Relaxed crystal structures

BiNb3O9 (P21/m), relaxed in r2SCANh:
{"group": "P2_1/m", "cell": {"a": 5.367, "b": 7.514, "c": 8.236, "beta": 92.21}, "sites": [["Bi", "2e", 0.0398, 0.25, 0.4398], ["Nb", "2a", 0, 0, 0], ["Nb", "4f", 0.4754, 0.0071, 0.7009], ["O", "2e", 0.0877, 0.25, 0.9837], ["O", "2e", 0.3482, 0.25, 0.659], ["O", "2e", 0.4346, 0.25, 0.3113], ["O", "4f", 0.1562, 0.5563, 0.7887], ["O", "4f", 0.2651, 0.5379, 0.4664], ["O", "4f", 0.3199, 0.5514, 0.1219]]}

Bi3Nb12BO36 (Cm), relaxed in r2SCANh:
{"group": "Cm", "cell": {"a": 10.879, "b": 15.222, "c": 9.666, "beta": 121.99}, "sites": [["Bi", "2a", 0, 0, 0], ["Bi", "4b", 0.0688, 0.2475, 0.136], ["Nb", "4b", 0.1726, 0.3799, 0.8758], ["Nb", "4b", 0.1767, 0.1423, 0.8727], ["Nb", "4b", 0.2844, 0.1244, 0.5661], ["Nb", "4b", 0.2886, 0.3744, 0.5759], ["Nb", "4b", 0.3987, 0.384, 0.2706], ["Nb", "4b", 0.3996, 0.1335, 0.2762], ["B", "2a", 0.3711, 0, 0.0517], ["O", "2a", 0.2356, 0, 0.5493], ["O", "2a", 0.2665, 0, 0.9038], ["O", "2a", 0.4453, 0, 0.2071], ["O", "2a", 0.739, 0, 0.8859], ["O", "2a", 0.7462, 0, 0.5609], ["O", "2a", 0.9532, 0, 0.2403], ["O", "4b", 0.1037, 0.1568, 0.3559], ["O", "4b", 0.104, 0.3503, 0.3634], ["O", "4b", 0.1297, 0.2534, 0.9027], ["O", "4b", 0.1948, 0.1021, 0.0982], ["O", "4b", 0.1951, 0.1476, 0.6951], ["O", "4b", 0.2014, 0.3926, 0.1001], ["O", "4b", 0.206, 0.3528, 0.7071], ["O", "4b", 0.3353, 0.2507, 0.5841], ["O", "4b", 0.3581, 0.2506, 0.2717], ["O", "4b", 0.3814, 0.0969, 0.4428], ["O", "4b", 0.3868, 0.1544, 0.0446], ["O", "4b", 0.3868, 0.3986, 0.4494], ["O", "4b", 0.3991, 0.3529, 0.0427], ["O", "4b", 0.4755, 0.1003, 0.7631], ["O", "4b", 0.4853, 0.4066, 0.7866]]}

TmBi3Nb12O36 (Cm), no spin, relaxed in r2SCANh:
{"group": "Cm", "cell": {"a": 10.646, "b": 14.953, "c": 9.627, "beta": 121.35}, "sites": [["Bi", "2a", -0.0039, 0, -0.0001], ["Bi", "4b", 0.095, 0.2543, 0.1194], ["Tm", "2a", 0.4981, 0, -0.0056], ["Nb", "4b", 0.2969, 0.1254, 0.5585], ["Nb", "4b", 0.2991, 0.3745, 0.5608], ["Nb", "4b", 0.4121, 0.1192, 0.2601], ["Nb", "4b", 0.4088, 0.3785, 0.2589], ["Nb", "4b", 0.1886, 0.1275, 0.8602], ["Nb", "4b", 0.182, 0.3717, 0.8574], ["O", "2a", 0.2469, 0, 0.5449], ["O", "2a", 0.7465, 0, 0.5449], ["O", "4b", 0.3571, 0.2494, 0.581], ["O", "2a", 0.463, 0, 0.2159], ["O", "2a", 0.9561, 0, 0.2195], ["O", "4b", 0.1451, 0.2497, 0.9032], ["O", "2a", 0.2474, 0, 0.8693], ["O", "2a", 0.7383, 0, 0.8696], ["O", "4b", 0.362, 0.2499, 0.2467], ["O", "4b", 0.1166, 0.1523, 0.3509], ["O", "4b", 0.1176, 0.3447, 0.3489], ["O", "4b", 0.4821, 0.093, 0.7793], ["O", "4b", 0.4847, 0.4041, 0.772], ["O", "4b", 0.4056, 0.1415, 0.0247], ["O", "4b", 0.3979, 0.3566, 0.0264], ["O", "4b", 0.2033, 0.1033, 0.0932], ["O", "4b", 0.1935, 0.3981, 0.0941], ["O", "4b", 0.1991, 0.1528, 0.681], ["O", "4b", 0.1975, 0.3486, 0.6806], ["O", "4b", 0.4008, 0.0979, 0.4394], ["O", "4b", 0.3984, 0.4012, 0.4385]]}

Bi3GaNb12O36 (Cm), relaxed in r2SCANh:
{"group": "Cm", "cell": {"a": 10.745, "b": 14.946, "c": 9.649, "beta": 120.49}, "sites": [["Bi", "2a", 0, 0, 0], ["Bi", "4b", 0.0869, 0.2541, 0.1205], ["Ga", "2a", 0.585, 0, 0.1373], ["Nb", "4b", 0.1705, 0.3736, 0.8628], ["Nb", "4b", 0.1835, 0.1278, 0.8711], ["Nb", "4b", 0.2942, 0.1224, 0.5747], ["Nb", "4b", 0.2959, 0.376, 0.5733], ["Nb", "4b", 0.4001, 0.1248, 0.2643], ["Nb", "4b", 0.4098, 0.3773, 0.2687], ["O", "2a", 0.205, 0, 0.8733], ["O", "2a", 0.227, 0, 0.5423], ["O", "2a", 0.4568, 0, 0.2089], ["O", "2a", 0.7174, 0, 0.8767], ["O", "2a", 0.7313, 0, 0.548], ["O", "2a", 0.936, 0, 0.2233], ["O", "4b", 0.096, 0.3479, 0.3556], ["O", "4b", 0.0989, 0.1538, 0.3575], ["O", "4b", 0.1236, 0.2516, 0.9089], ["O", "4b", 0.1666, 0.401, 0.1061], ["O", "4b", 0.1813, 0.102, 0.0975], ["O", "4b", 0.1874, 0.1511, 0.6879], ["O", "4b", 0.1873, 0.3486, 0.691], ["O", "4b", 0.3307, 0.25, 0.572], ["O", "4b", 0.3385, 0.2502, 0.2519], ["O", "4b", 0.3737, 0.3555, 0.0386], ["O", "4b", 0.3773, 0.4015, 0.4374], ["O", "4b", 0.3781, 0.0968, 0.4343], ["O", "4b", 0.3785, 0.1516, 0.0317], ["O", "4b", 0.4663, 0.0987, 0.7662], ["O", "4b", 0.4665, 0.4002, 0.7772]]}

Bi3Nb12SbO36 (Cm), relaxed in r2SCANh:
{"group": "Cm", "cell": {"a": 10.947, "b": 15.165, "c": 9.693, "beta": 121.53}, "sites": [["Bi", "2a", 0, 0, 0], ["Bi", "4b", 0.1013, 0.2314, 0.1253], ["Nb", "4b", 0.187, 0.3757, 0.8605], ["Nb", "4b", 0.1894, 0.1326, 0.8546], ["Nb", "4b", 0.3018, 0.1255, 0.5516], ["Nb", "4b", 0.3041, 0.3745, 0.5633], ["Nb", "4b", 0.4136, 0.3809, 0.2569], ["Nb", "4b", 0.4227, 0.1274, 0.2626], ["Sb", "2a", 0.4661, 0, 0.0131], ["O", "2a", 0.2484, 0, 0.8797], ["O", "2a", 0.2594, 0, 0.5423], ["O", "2a", 0.4516, 0, 0.2136], ["O", "2a", 0.7544, 0, 0.873], ["O", "2a", 0.7653, 0, 0.5484], ["O", "2a", 0.9706, 0, 0.2232], ["O", "4b", 0.1227, 0.3523, 0.3554], ["O", "4b", 0.1236, 0.1534, 0.3413], ["O", "4b", 0.1614, 0.251, 0.8972], ["O", "4b", 0.2033, 0.1128, 0.0934], ["O", "4b", 0.2117, 0.1469, 0.6811], ["O", "4b", 0.2198, 0.3525, 0.6914], ["O", "4b", 0.2211, 0.3944, 0.0871], ["O", "4b", 0.3516, 0.2498, 0.5693], ["O", "4b", 0.3807, 0.2504, 0.2477], ["O", "4b", 0.4, 0.1008, 0.431], ["O", "4b", 0.4012, 0.3981, 0.433], ["O", "4b", 0.4038, 0.1359, 0.0272], ["O", "4b", 0.4189, 0.3578, 0.0266], ["O", "4b", 0.4932, 0.1016, 0.7544], ["O", "4b", 0.496, 0.4016, 0.7669]]}

YBi3Nb12O36 (Cm), relaxed in r2SCANh:
{"group": "Cm", "cell": {"a": 10.696, "b": 14.992, "c": 9.638, "beta": 121.41}, "sites": [["Y", "2a", 0, 0, 0], ["Bi", "2a", 0.4952, 0, 0.0037], ["Bi", "4b", 0.099, 0.2398, 0.1252], ["Nb", "4b", 0.1862, 0.1292, 0.8629], ["Nb", "4b", 0.1872, 0.3729, 0.8646], ["Nb", "4b", 0.2989, 0.1253, 0.5624], ["Nb", "4b", 0.3015, 0.3749, 0.5683], ["Nb", "4b", 0.41, 0.3808, 0.2637], ["Nb", "4b", 0.4153, 0.1224, 0.2661], ["O", "2a", 0.2375, 0, 0.875], ["O", "2a", 0.2479, 0, 0.5492], ["O", "2a", 0.4537, 0, 0.2224], ["O", "2a", 0.7449, 0, 0.8735], ["O", "2a", 0.7492, 0, 0.5505], ["O", "2a", 0.9624, 0, 0.2243], ["O", "4b", 0.1174, 0.1546, 0.3519], ["O", "4b", 0.1175, 0.3481, 0.3581], ["O", "4b", 0.146, 0.2502, 0.9067], ["O", "4b", 0.1937, 0.1048, 0.0996], ["O", "4b", 0.1994, 0.1509, 0.685], ["O", "4b", 0.201, 0.3481, 0.6874], ["O", "4b", 0.2043, 0.3975, 0.0971], ["O", "4b", 0.3555, 0.2503, 0.5841], ["O", "4b", 0.3625, 0.25, 0.2513], ["O", "4b", 0.3975, 0.1424, 0.0314], ["O", "4b", 0.3989, 0.0994, 0.4425], ["O", "4b", 0.4001, 0.4012, 0.4437], ["O", "4b", 0.405, 0.3583, 0.0298], ["O", "4b", 0.4838, 0.4057, 0.7823], ["O", "4b", 0.4846, 0.0962, 0.7759]]}

LuBi3Nb12O36 (Cm), relaxed in r2SCANh:
{"group": "Cm", "cell": {"a": 10.667, "b": 14.966, "c": 9.629, "beta": 121.33}, "sites": [["Lu", "2a", 0, 0, 0], ["Bi", "2a", 0.4963, 0, 0.0031], ["Bi", "4b", 0.0988, 0.2396, 0.1246], ["Nb", "4b", 0.1858, 0.1287, 0.8633], ["Nb", "4b", 0.1885, 0.373, 0.8648], ["Nb", "4b", 0.2995, 0.1255, 0.563], ["Nb", "4b", 0.3019, 0.375, 0.5684], ["Nb", "4b", 0.411, 0.3811, 0.2638], ["Nb", "4b", 0.4154, 0.1222, 0.266], ["O", "2a", 0.2386, 0, 0.8741], ["O", "2a", 0.2488, 0, 0.5506], ["O", "2a", 0.4549, 0, 0.223], ["O", "2a", 0.7494, 0, 0.5507], ["O", "2a", 0.7489, 0, 0.8736], ["O", "2a", 0.9653, 0, 0.2225], ["O", "4b", 0.1188, 0.155, 0.3532], ["O", "4b", 0.1186, 0.3482, 0.3588], ["O", "4b", 0.1468, 0.2503, 0.9077], ["O", "4b", 0.1931, 0.1034, 0.0998], ["O", "4b", 0.1996, 0.1512, 0.6856], ["O", "4b", 0.2009, 0.3474, 0.6868], ["O", "4b", 0.2056, 0.3982, 0.0974], ["O", "4b", 0.3581, 0.2505, 0.5861], ["O", "4b", 0.3634, 0.2502, 0.2509], ["O", "4b", 0.3977, 0.1425, 0.0318], ["O", "4b", 0.3997, 0.0994, 0.443], ["O", "4b", 0.4015, 0.4017, 0.4442], ["O", "4b", 0.4069, 0.3589, 0.0297], ["O", "4b", 0.4838, 0.4068, 0.7846], ["O", "4b", 0.4861, 0.0957, 0.7769]]}

Bi3InNb12O36 (Cm), relaxed in r2SCANh:
{"group": "Cm", "cell": {"a": 10.665, "b": 14.94, "c": 9.648, "beta": 121.2}, "sites": [["Bi", "2a", 0, 0, 0], ["Bi", "4b", 0.1, 0.2642, 0.1226], ["In", "2a", 0.5078, 0, 0.0119], ["Nb", "4b", 0.1893, 0.3717, 0.8635], ["Nb", "4b", 0.19, 0.1268, 0.8635], ["Nb", "4b", 0.2996, 0.3744, 0.559], ["Nb", "4b", 0.3082, 0.1242, 0.5739], ["Nb", "4b", 0.4097, 0.1193, 0.2621], ["Nb", "4b", 0.4223, 0.3776, 0.2677], ["O", "2a", 0.2498, 0, 0.5492], ["O", "2a", 0.2596, 0, 0.8782], ["O", "2a", 0.4683, 0, 0.223], ["O", "2a", 0.7402, 0, 0.8719], ["O", "2a", 0.7514, 0, 0.5522], ["O", "2a", 0.9554, 0, 0.2217], ["O", "4b", 0.12, 0.152, 0.3608], ["O", "4b", 0.1201, 0.3453, 0.3538], ["O", "4b", 0.1493, 0.2496, 0.9073], ["O", "4b", 0.1887, 0.3979, 0.0969], ["O", "4b", 0.202, 0.1527, 0.6859], ["O", "4b", 0.2034, 0.3489, 0.6868], ["O", "4b", 0.2062, 0.1003, 0.0966], ["O", "4b", 0.36, 0.2496, 0.5861], ["O", "4b", 0.3637, 0.25, 0.2493], ["O", "4b", 0.3975, 0.3577, 0.0335], ["O", "4b", 0.4003, 0.4006, 0.4414], ["O", "4b", 0.4013, 0.0982, 0.4427], ["O", "4b", 0.4079, 0.1424, 0.0316], ["O", "4b", 0.4853, 0.0936, 0.7827], ["O", "4b", 0.4898, 0.4055, 0.7772]]}

Bi3ScNb12O36 (Cm), relaxed in r2SCANh:
{"group": "Cm", "cell": {"a": 10.581, "b": 14.907, "c": 9.618, "beta": 121.1}, "sites": [["Bi", "2a", 0, 0, 0], ["Bi", "4b", 0.0951, 0.2505, 0.1189], ["Sc", "2a", 0.4974, 0, 0.9986], ["Nb", "4b", 0.1815, 0.3731, 0.8573], ["Nb", "4b", 0.1947, 0.1278, 0.8608], ["Nb", "4b", 0.2975, 0.1256, 0.5547], ["Nb", "4b", 0.303, 0.374, 0.5632], ["Nb", "4b", 0.4075, 0.3795, 0.2564], ["Nb", "4b", 0.4179, 0.1191, 0.2606], ["O", "2a", 0.2496, 0, 0.5441], ["O", "2a", 0.2612, 0, 0.8724], ["O", "2a", 0.4711, 0, 0.212], ["O", "2a", 0.7443, 0, 0.8684], ["O", "2a", 0.751, 0, 0.5471], ["O", "2a", 0.9628, 0, 0.2213], ["O", "4b", 0.1204, 0.1524, 0.3497], ["O", "4b", 0.1234, 0.344, 0.3516], ["O", "4b", 0.1505, 0.2496, 0.9053], ["O", "4b", 0.1959, 0.4018, 0.0931], ["O", "4b", 0.2015, 0.1535, 0.6796], ["O", "4b", 0.2011, 0.3484, 0.6823], ["O", "4b", 0.2086, 0.103, 0.0937], ["O", "4b", 0.3636, 0.2491, 0.5833], ["O", "4b", 0.3672, 0.2498, 0.246], ["O", "4b", 0.4023, 0.4015, 0.439], ["O", "4b", 0.4027, 0.3564, 0.027], ["O", "4b", 0.4059, 0.097, 0.4393], ["O", "4b", 0.4126, 0.1408, 0.0253], ["O", "4b", 0.4844, 0.0917, 0.7811], ["O", "4b", 0.4912, 0.405, 0.7731]]}

BiNb3O9 (P21), no spin, relaxed in r2SCANh:
{"group": "P2_1", "cell": {"a": 5.387, "b": 7.646, "c": 8.219, "beta": 92.37}, "sites": [["Bi", "2a", 0.0453, 0.283, 0.4369], ["Nb", "2a", -0.0024, 0.0188, 0.0021], ["Nb", "2a", 0.4621, 0.0167, 0.6993], ["Nb", "2a", 0.4879, 0.5026, 0.7024], ["O", "2a", 0.0894, 0.242, 0.9836], ["O", "2a", 0.3584, 0.2501, 0.6627], ["O", "2a", 0.436, 0.2468, 0.3096], ["O", "2a", 0.1677, 0.5477, 0.7939], ["O", "2a", 0.1464, 0.9389, 0.7834], ["O", "2a", 0.2703, 0.5279, 0.4652], ["O", "2a", 0.2648, 0.9595, 0.469], ["O", "2a", 0.3238, 0.542, 0.1237], ["O", "2a", 0.3103, 0.9443, 0.1221]]}
